Relaxed structures: β-Al0.25In0.25Ga1.5O3/β-Al0.5In0.25Ga1.25O3 on β-Al0.25In0.25Ga1.5O3(001)

Each layer is strained to the substrate's lattice, and an alloy is one ordered cell. In a superlattice, the layers' middles were held while the interfaces relaxed.

Bulk beta-Al0.5In0.25Ga1.25O3, strained in its (001) plane (Al0.5In0.25Ga1.25O3), relaxed in r2SCAN:
{"group": "Pm", "cell": {"a": 5.814, "b": 3.07, "c": 12.38, "beta": 103.57}, "sites": [["Al", "1b", 0.3148, 0.5, 0.1562], ["Al", "1b", 0.7029, 0.5, 0.8515], ["Ga", "1a", 0.2155, 0, 0.9181], ["Ga", "1a", 0.674, 0, 0.3344], ["Ga", "1a", 0.7994, 0, 0.0907], ["Ga", "1b", 0.1935, 0.5, 0.397], ["Ga", "1b", 0.7843, 0.5, 0.5838], ["In", "1a", 0.3202, 0, 0.6601], ["O", "1a", 0.1178, 0, 0.1605], ["O", "1a", 0.2439, 0, 0.4818], ["O", "1a", 0.4585, 0, 0.841], ["O", "1a", 0.5571, 0, 0.1692], ["O", "1a", 0.7277, 0, 0.498], ["O", "1a", 0.8965, 0, 0.8504], ["O", "1b", 0.0843, 0.5, 0.6667], ["O", "1b", 0.2636, 0.5, 0.0035], ["O", "1b", 0.4253, 0.5, 0.3155], ["O", "1b", 0.5926, 0.5, 0.6855], ["O", "1b", 0.7508, 0.5, 0.0057], ["O", "1b", 0.8773, 0.5, 0.3305]]}

A superlattice of the two layers (8 Al, 27 Ga, 5 In and 60 O atoms), relaxed in r2SCAN:
100
Lattice="12.38 0 0 0 3.07 0 5.5937 0 28.3515" pbc="T T T"
O 8.136 1.535 0.475
O 1.835 0 0.678
Ga 4.647 1.535 1.098
Ga 11.091 0 1.216
O 5.624 0 1.378
O 12.075 1.535 1.502
In 7.726 0 1.808
Al 1.517 1.535 1.796
O 3.335 1.535 2.421
O 9.789 0 2.572
O 1.354 0 3.162
O 7.621 1.535 3.333
Ga 3.227 0 3.828
Ga 9.594 1.535 4
O 5.159 0 4.138
O 11.506 1.535 4.297
Ga 6.142 1.535 4.456
Ga 12.483 0 4.575
O 2.884 1.535 4.987
O 9.281 0 5.152
O 6.764 1.535 6.149
O 12.885 0 6.379
Ga 3.29 1.535 6.775
Ga 9.753 0 6.937
O 4.266 0 7.057
O 10.739 1.535 7.196
In 6.372 0 7.487
Al 12.56 1.535 7.494
O 1.991 1.535 8.115
O 8.434 0 8.266
O 12.387 0 8.855
O 6.268 1.535 9.017
Ga 1.881 0 9.521
Ga 8.238 1.535 9.692
O 3.81 0 9.828
O 10.155 1.535 9.981
Ga 4.792 1.535 10.145
Ga 11.13 0 10.263
O 13.917 1.535 10.679
O 7.925 0 10.843
O 5.412 1.535 11.843
O 11.529 0 12.069
Ga 14.326 1.535 12.467
Ga 8.386 0 12.632
O 2.926 0 12.754
O 9.379 1.535 12.882
In 5.035 0 13.184
Al 11.2 1.535 13.18
O 13.018 1.535 13.8
O 7.085 0 13.982
O 11.021 0 14.547
O 4.982 1.535 14.731
Ga 12.914 0 15.204
Al 6.879 1.535 15.366
O 14.865 0 15.503
O 8.728 1.535 15.632
Ga 3.468 1.535 15.825
Ga 9.717 0 15.914
O 12.587 1.535 16.353
O 6.607 0 16.461
O 4.081 1.535 17.523
O 10.146 0 17.712
Ga 12.973 1.535 18.142
Ga 7.013 0 18.266
O 13.953 0 18.427
O 8.005 1.535 18.538
Al 9.825 1.535 18.828
In 16.057 0 18.858
O 11.648 1.535 19.452
O 5.728 0 19.64
O 9.656 0 20.197
O 15.999 1.535 20.398
Ga 11.542 0 20.858
Al 5.524 1.535 21.021
O 13.495 0 21.161
O 7.368 1.535 21.292
Ga 14.479 1.535 21.481
Ga 8.354 0 21.566
O 11.217 1.535 22.007
O 5.246 0 22.115
O 15.096 1.535 23.177
O 8.784 0 23.366
Ga 11.609 1.535 23.794
Ga 5.65 0 23.918
O 12.59 0 24.076
O 6.641 1.535 24.189
In 14.694 0 24.512
Al 8.462 1.535 24.482
O 10.285 1.535 25.104
O 16.748 0 25.293
O 8.293 0 25.851
O 14.638 1.535 26.051
Ga 10.179 0 26.512
Al 16.547 1.535 26.673
O 12.131 0 26.81
O 6.012 1.535 26.951
Ga 13.115 1.535 27.132
Ga 6.999 0 27.228
O 9.85 1.535 27.66
O 16.273 0 27.767
